Relaxed structures: P6/mmm TiB2(0001) on P-31c Ti3O(0001)

3 cells of TiB2(0001) on 1 of Ti3O(0001), with [01-10] along [11-20]; the film is strained by −2.2% and −2.2% in the plane and +0.5% along its normal. The learned potential PET-MAD placed the film on the substrate, for up to three pairs of terminations. DFT then relaxed up to 6 Å on each side of the interface, with the rest of the substrate held and the rest of the film rigid, and the same atoms of each slab alone.

The interface (24 B, 6 O and 30 Ti atoms), relaxed in r2SCAN+rVV10:
60
Lattice="5.127 0 0 -2.5635 4.4401 0 0 0 40.32" pbc="T T F"
O 2.557 1.48 7.377
O 2.559 4.439 7.378
Ti 3.449 0.066 8.325
Ti 0.888 1.416 8.325
Ti 3.342 2.962 8.323
Ti -0.831 1.481 10.589
Ti 1.696 2.976 10.587
Ti -0.865 4.416 10.586
O 0 2.959 11.825
O 2.562 4.439 11.818
Ti 0.827 1.482 13.078
Ti -1.693 2.983 13.078
Ti 0.866 4.415 13.078
Ti 1.696 0.029 15.297
Ti 4.258 1.454 15.297
Ti 1.744 2.958 15.297
O 0.001 0 16.549
O 2.567 1.48 16.546
Ti 3.431 0.019 17.776
Ti 0.871 1.456 17.777
Ti 3.393 2.959 17.778
Ti 1.713 0.002 20.068
Ti -0.85 1.483 20.067
Ti 1.713 2.961 20.068
B 0.004 0.002 21.683
B 3.423 0.003 21.684
B 0.859 1.482 21.684
B 2.568 1.482 21.682
B -1.706 2.962 21.684
B 0.004 2.963 21.676
Ti 1.713 0.001 23.322
Ti -0.85 1.482 23.322
Ti 1.712 2.962 23.322
B 0.004 0.001 24.939
B 3.422 0.002 24.942
B 0.858 1.482 24.942
B 2.567 1.481 24.939
B -1.705 2.962 24.942
B 0.004 2.962 24.94
Ti 1.712 0.001 26.565
Ti -0.851 1.481 26.565
Ti 1.712 2.961 26.565
B 0.003 0.001 28.183
B 3.421 0.001 28.183
B 0.858 1.481 28.183
B 2.567 1.481 28.183
B -1.706 2.961 28.183
B 0.003 2.961 28.183
Ti 1.712 0.001 29.792
Ti -0.852 1.481 29.792
Ti 1.712 2.961 29.792
B 0.001 0 31.412
B 3.419 0 31.412
B 0.855 1.48 31.412
B 2.564 1.48 31.412
B -1.708 2.96 31.412
B 0.001 2.96 31.412
Ti 1.71 0 33.013
Ti -0.854 1.48 33.013
Ti 1.71 2.96 33.013

The strained slab of P6/mmm TiB2(0001) alone (24 B and 12 Ti atoms), relaxed in r2SCAN+rVV10:
36
Lattice="5.127 0 0 -2.5635 4.4401 0 0 0 25.6" pbc="T T F"
B 0.009 0.007 7.163
B 0.859 1.479 7.163
B 2.572 1.487 7.163
B -1.705 2.959 7.163
B 0.009 2.967 7.163
B 0.859 4.439 7.163
Ti 1.716 0.003 8.682
Ti -0.848 1.483 8.682
Ti 1.716 2.963 8.682
B 0.006 0.002 10.341
B 3.425 0.003 10.341
B 0.861 1.483 10.341
B 2.57 1.482 10.341
B -1.702 2.963 10.341
B 0.006 2.963 10.341
Ti 1.716 0.003 11.967
Ti -0.848 1.483 11.967
Ti 1.716 2.963 11.967
B 0.007 0.003 13.585
B 3.425 0.003 13.585
B 0.861 1.483 13.585
B 2.57 1.483 13.585
B -1.702 2.963 13.585
B 0.007 2.963 13.585
Ti 1.715 0.002 15.194
Ti -0.849 1.482 15.194
Ti 1.715 2.962 15.194
B 0.004 0.002 16.814
B 3.422 0.002 16.814
B 0.859 1.482 16.814
B 2.567 1.481 16.814
B -1.705 2.962 16.814
B 0.004 2.962 16.814
Ti 1.713 0.002 18.415
Ti -0.851 1.482 18.415
Ti 1.713 2.962 18.415
